Relaxed structures: amorphous Fe52Co29Zr14Ta5

A learned potential made each cell by melting and quenching, and DFT then relaxed it at 0 K.

A cell of the glass, with its volume free (29 Co, 52 Fe, 5 Ta and 14 Zr atoms), relaxed in r2SCAN:
100
Lattice="11.0272 0 0 0 11.0272 0 0 0 11.0272" pbc="T T T"
Fe 0.883 10.544 0.022
Zr 4.743 7.35 0.213
Fe 7.772 2.897 0.297
Fe 2.143 6.246 0.306
Fe 7.592 7.097 0.306
Ta 3.158 0.648 0.368
Co 6.3 4.953 0.478
Co 1.108 4.025 0.613
Co 9.372 9.101 0.581
Co 0.469 1.639 1.213
Zr 5.301 2.439 1.224
Co 8.697 4.882 1.166
Co 3.21 9.291 1.236
Fe 7.61 0.603 1.596
Fe 5.338 10.422 1.638
Zr 0.825 8.434 1.74
Co 2.557 2.632 1.814
Fe 4.33 5.091 1.801
Co 0.325 5.728 1.882
Fe 9.298 2.293 1.989
Co 10.062 10.784 2.067
Fe 9.415 7.081 2.165
Co 1.521 0.025 2.53
Fe 6.938 6.22 2.527
Zr 7.643 9.048 2.657
Co 0.103 3.517 2.776
Fe 5.129 8.023 2.769
Co 6.819 3.851 2.869
Fe 2.905 7.007 2.869
Co 3.818 0.778 3.008
Fe 2.256 4.607 3.152
Fe 9.241 4.916 3.395
Fe 6.24 1.294 3.49
Fe 4.307 3.121 3.53
Fe 3.28 9.553 3.498
Fe 10.773 1.349 3.859
Fe 8.51 0.322 3.966
Fe 4.766 5.607 4.028
Fe 0.27 6.495 3.98
Co 2.086 2.186 4.132
Fe 8.503 2.748 4.171
Zr 10.497 9.364 4.331
Fe 5.597 10.061 4.409
Fe 8.886 7.14 4.566
Co 6.42 7.594 4.716
Co 1.753 8.363 4.74
Fe 7.121 5.412 4.883
Fe 1.797 11 4.919
Co 2.411 5.985 5.041
Fe 4.135 7.97 5.128
Fe 4.317 1.055 5.338
Zr 0.451 3.857 5.422
Zr 6.026 3.222 5.53
Fe 7.97 9.279 5.484
Fe 3.32 3.865 5.571
Fe 6.928 0.553 5.818
Fe 9.065 4.793 5.809
Co 0.309 1.297 6.167
Co 3.459 10.047 6.161
Co 9.633 10.832 6.166
Co 0.022 6.739 6.27
Ta 8.902 2.288 6.569
Zr 4.861 5.999 6.745
Co 5.87 9.027 6.668
Co 2.369 7.414 6.775
Fe 1.252 9.506 7.042
Zr 7.875 7.034 7.148
Fe 10.034 8.669 7.245
Co 2.031 5.085 7.292
Zr 2.47 1.857 7.364
Fe 7.257 4.372 7.613
Co 6.374 1.888 7.782
Co 4.584 3.636 7.773
Fe 4.976 10.985 7.796
Ta 10.04 4.904 8.059
Zr 7.896 10.363 8.107
Fe 0.023 0.126 8.303
Fe 10.879 2.539 8.281
Ta 3.847 8.577 8.265
Fe 0.903 7.128 8.537
Fe 8.395 2.638 9.014
Fe 6.279 8.217 9.002
Fe 2.412 10.684 9.042
Fe 3.24 6.259 9.067
Co 4.185 1.601 9.347
Fe 5.841 5.801 9.266
Fe 1.169 4.537 9.365
Fe 8.66 8.155 9.458
Co 10.82 9.125 9.509
Fe 6.085 3.391 9.621
Co 8.101 5.034 9.809
Fe 1.304 1.955 10.037
Fe 4.691 9.986 10.144
Ta 6.442 0.849 10.208
Fe 2.157 8.475 10.238
Zr 3.548 3.98 10.338
Zr 9.475 0.672 10.562
Fe 10.108 3.515 10.598
Zr 10.383 6.479 10.629
Fe 7.033 9.513 10.976

A cell of the glass, with its volume free (29 Co, 52 Fe, 5 Ta and 14 Zr atoms), relaxed in r2SCAN:
100
Lattice="11.0253 0 0 0 11.0253 0 0 0 11.0253" pbc="T T T"
Co 6.013 1.065 0.112
Fe 9.845 6.148 0.231
Fe 3.217 8.696 0.165
Co 7.618 5.117 0.326
Co 0.957 7.291 0.424
Fe 3.295 0.25 0.472
Zr 8.769 2.191 0.495
Fe 4.485 2.819 0.469
Co 9.82 8.479 0.92
Co 5.573 9.948 1.038
Zr 0.697 1.106 1.268
Fe 6.518 3.247 1.362
Zr 0.739 4.433 1.494
Fe 3.773 4.838 1.507
Zr 5.318 7.353 1.454
Fe 9.605 10.64 1.758
Fe 7.588 9.207 1.927
Fe 8.21 6.889 1.958
Fe 0.831 9.181 2.038
Co 7.385 0.602 2.145
Co 9.031 4.52 2.09
Fe 2.838 2.47 2.241
Fe 2.5 7.076 2.229
Fe 3.598 9.57 2.362
Ta 4.922 0.887 2.515
Co 6.561 5.246 2.636
Co 10.803 6.6 2.707
Co 9.835 2.055 2.888
Co 2.337 0.349 3.201
Ta 4.911 3.475 3.499
Co 6.061 9.674 3.61
Fe 2.332 4.335 3.664
Fe 4.293 5.934 3.69
Co 10.926 10.927 3.749
Fe 0.988 2.219 3.791
Zr 7.765 2.903 3.93
Zr 9.338 8.605 3.944
Fe 8.531 0.217 4.12
Fe 6.462 7.391 4.074
Fe 1.848 9.205 4.119
Fe 8.375 5.862 4.228
Fe 4.08 8.175 4.184
Ta 10.461 4.395 4.279
Fe 6.118 0.716 4.778
Co 3.955 10.533 4.77
Zr 1.656 6.577 4.938
Fe 3.554 1.793 5.029
Fe 6.242 5.115 5.13
Fe 10.074 1.966 5.447
Fe 1.249 0.248 5.587
Fe 3.884 4.459 5.653
Co 9.861 6.742 5.746
Fe 0.205 8.908 5.823
Co 7.639 9.95 5.943
Co 4.589 6.748 6.034
Fe 5.516 8.997 6.038
Fe 5.879 2.836 6.071
Zr 1.533 3.198 6.146
Co 9.874 10.757 6.134
Fe 7.805 1.284 6.575
Co 0.175 5.192 6.708
Ta 7.305 7.124 6.676
Zr 2.839 8.947 6.674
Zr 8.332 4.199 6.754
Ta 5.111 0.383 7.186
Co 9.32 8.541 7.278
Fe 2.595 0.791 7.409
Fe 3.987 2.912 7.51
Fe 5.438 5.04 7.529
Co 0.548 7.316 7.485
Fe 2.827 5.813 7.574
Fe 0.075 1.218 7.727
Co 10.493 3.496 7.956
Co 6.904 9.397 8.087
Fe 0.6 9.909 8.127
Fe 9.413 6.32 8.297
Co 9.021 10.548 8.339
Co 1.885 2.933 8.616
Fe 8.914 1.899 8.684
Zr 4.843 7.558 8.809
Fe 6.864 0.551 8.96
Co 7.213 5.705 8.964
Fe 3.137 10.081 9.129
Fe 2.026 7.869 9.174
Zr 6.406 3.104 9.272
Co 3.694 4.339 9.42
Zr 0.807 5.334 9.443
Fe 4.04 1.445 9.47
Fe 10.516 8.096 9.572
Fe 1.54 0.796 9.68
Fe 9.074 4.285 9.697
Co 5.315 10.049 9.862
Fe 10.983 2.637 10.081
Co 10.266 0.127 10.152
Zr 7.741 7.906 10.155
Fe 5.435 5.274 10.658
Fe 1.04 9.693 10.708
Fe 3.044 6.269 10.8
Fe 7.985 10.544 10.785
Fe 2.265 2.931 10.876

A cell of the glass, with its volume free (29 Co, 52 Fe, 5 Ta and 14 Zr atoms), relaxed in r2SCAN:
100
Lattice="11.0231 0 0 0 11.0231 0 0 0 11.0231" pbc="T T T"
Fe 4.874 1.468 0.154
Zr 10.742 6.105 0.237
Co 9.065 0.57 0.37
Fe 4.68 3.749 0.409
Co 1.814 9.583 0.476
Co 8.617 4.788 0.656
Zr 10.961 2.803 1.033
Fe 6.319 5.402 1.017
Co 2.134 0.822 1.11
Co 8.539 7.406 1.054
Zr 6.031 8.265 1.16
Co 6.641 10.949 1.206
Fe 4.119 10.469 1.287
Zr 7.335 2.633 1.363
Fe 3.935 5.794 1.625
Co 3.483 8.081 1.717
Co 11 10.518 1.718
Co 8.608 9.853 1.827
Fe 1.663 5.575 2.037
Ta 2.918 3.07 2.121
Fe 1.132 7.952 2.087
Co 5.207 1.581 2.622
Co 10.259 5.81 2.702
Fe 9.313 1.145 2.796
Fe 9.924 8.223 2.789
Fe 9.369 3.606 2.929
Fe 5.346 4.183 2.886
Fe 2.239 9.988 2.882
Zr 7.721 5.788 3.149
Fe 0.828 1.233 3.18
Fe 7.156 0.338 3.443
Fe 0.654 3.939 3.484
Fe 5.215 6.832 3.53
Fe 4.815 9.532 3.498
Fe 3.31 0.814 3.718
Fe 3.101 4.936 4.041
Fe 3.01 7.697 4.014
Zr 7.455 8.818 4.073
Co 0.909 6.411 4.162
Co 9.886 10.506 4.338
Fe 4.438 2.799 4.607
Zr 7.249 2.924 4.588
Ta 0.714 8.93 4.589
Co 2.02 2.603 4.809
Fe 9.778 5.16 5.117
Fe 9.576 7.584 5.113
Fe 5.38 5.085 5.239
Zr 10.255 2.404 5.304
Co 3.221 10.029 5.286
Fe 1.23 0.329 5.422
Zr 5.599 0.341 5.601
Fe 7.424 6.392 5.673
Fe 1.186 4.594 5.754
Fe 3.016 6.286 6.048
Fe 8.377 10.864 6.041
Zr 5.104 8.054 6.153
Fe 3.338 1.383 6.368
Fe 3.344 3.862 6.531
Co 0.647 6.794 6.475
Fe 5.623 3.217 6.828
Fe 2.14 8.664 6.793
Fe 8.111 4.268 6.9
Co 10.521 0.603 7.041
Fe 7.807 8.551 7.129
Fe 9.405 6.538 7.249
Fe 7.391 1.749 7.412
Fe 1.269 2.461 7.44
Co 10.708 4.613 7.44
Fe 4.867 5.568 7.578
Zr 10.444 9.165 7.556
Co 1.984 0.029 7.739
Fe 7.096 6.329 8.033
Co 4.046 9.81 7.959
Fe 6.564 10.409 7.986
Fe 9.668 2.616 8.083
Co 2.085 5.034 8.256
Fe 3.209 7.306 8.353
Ta 4.836 1.373 8.49
Fe 8.817 0.385 8.61
Fe 0.565 6.848 8.809
Fe 5.775 8.226 8.926
Co 4.097 3.797 8.994
Co 1.638 9.038 9.18
Fe 9.143 4.937 9.278
Zr 6.678 3.774 9.416
Co 9.267 7.31 9.386
Fe 0.31 3.749 9.547
Zr 0.177 0.459 9.819
Co 7.068 1.067 9.991
Fe 3.061 10.954 9.96
Zr 8.092 9.435 10.132
Ta 2.469 2.39 10.159
Co 9.085 2.632 10.248
Ta 4.623 6.134 10.164
Co 5.451 10.323 10.152
Co 7.281 6.578 10.283
Fe 3.832 8.725 10.371
Fe 2.257 4.791 10.821
Fe 2.109 7.177 10.865
Co 10.631 8.855 10.942

A cell of the glass, with its volume free (29 Co, 52 Fe, 5 Ta and 14 Zr atoms), relaxed in r2SCAN:
100
Lattice="11.0437 0 0 0 11.0437 0 0 0 11.0437" pbc="T T T"
Fe 6.109 0.368 0.244
Co 1.888 1.066 0.37
Zr 5.06 8.524 0.464
Fe 3.618 4.376 0.714
Co 8.859 7.686 0.666
Co 10.427 4.079 0.832
Fe 2.056 8.217 0.781
Fe 3.425 10.505 0.983
Fe 4.157 1.965 1.216
Fe 1.666 3.155 1.31
Fe 6.79 6.378 1.467
Co 7.237 8.983 1.531
Fe 10.847 1.746 1.704
Co 6.615 2.042 1.846
Co 7.83 4.289 1.815
Zr 1.352 5.782 1.876
Fe 9.539 5.857 2.12
Zr 0.92 10.291 2.067
Co 10.682 7.982 2.22
Zr 8.764 10.925 2.169
Fe 5.455 4.189 2.332
Fe 4.094 6.347 2.371
Ta 5.51 10.732 2.591
Fe 3.477 8.873 2.838
Co 8.928 2.504 2.898
Fe 3.078 3.933 3.113
Co 5.701 8.066 3.097
Fe 8.287 7.584 3.391
Fe 3.198 0.199 3.5
Co 1.867 1.955 3.451
Co 4.673 2.127 3.518
Co 1.682 7.761 3.503
Zr 0.104 3.767 3.93
Co 6.917 3.316 3.969
Co 6.44 5.851 4.001
Fe 7.352 9.687 4.044
Fe 10.888 0.911 4.135
Fe 10.136 9.485 4.107
Fe 6.93 1.058 4.192
Fe 8.635 4.913 4.168
Co 2.252 5.605 4.592
Zr 10.63 6.776 4.774
Fe 4.168 6.999 4.755
Fe 1.445 9.696 4.831
Fe 3.933 9.703 5.24
Fe 9.013 2.55 5.321
Zr 4.756 4.087 5.291
Co 6.328 8.022 5.319
Fe 8.804 0.197 5.381
Fe 4.604 1.235 5.683
Fe 2.293 3.188 5.69
Fe 2.225 0.753 5.758
Co 8.687 8.763 5.797
Fe 8.097 6.545 5.982
Fe 2.113 7.571 6.012
Co 7.287 4.318 6.169
Fe 10.952 0.052 6.434
Co 6.895 1.99 6.355
Ta 6.35 10.343 6.372
Fe 9.585 4.639 6.516
Fe 0.143 2.641 6.594
Fe 0.865 5.232 6.65
Fe 5.715 6.178 6.569
Fe 10.933 8.704 6.692
Co 3.308 5.596 6.97
Fe 4.353 8.267 7.065
Fe 2.03 9.601 7.369
Fe 4.041 10.817 7.547
Fe 8.59 10.208 7.62
Fe 7.024 8.104 7.72
Fe 3.868 2.468 7.797
Co 5.58 4.126 7.897
Ta 9.423 1.536 8.133
Co 1.798 3.767 8.133
Co 7.498 5.711 8.301
Zr 1.54 1.047 8.46
Co 7.897 3.454 8.529
Zr 9.496 7.364 8.572
Co 10.776 9.94 8.691
Zr 6.318 1.331 8.781
Zr 1.588 7.132 8.815
Ta 4.982 6.724 8.943
Ta 10.286 4.393 9.006
Fe 5.684 9.64 9.006
Co 3.677 4.653 9.2
Fe 3.49 8.844 9.408
Fe 3.979 0.428 9.924
Co 2.97 2.687 10.136
Fe 7.111 7.266 10.202
Fe 1.687 10.026 10.205
Zr 8.216 9.989 10.155
Fe 0.323 2.53 10.274
Fe 1.486 4.739 10.374
Zr 6.026 4.146 10.582
Co 10.653 0.303 10.681
Fe 8.545 5.345 10.715
Co 10.778 6.437 10.897
Fe 3.299 6.486 10.863
Fe 10.731 8.838 10.909
Zr 8.635 2.306 11.009
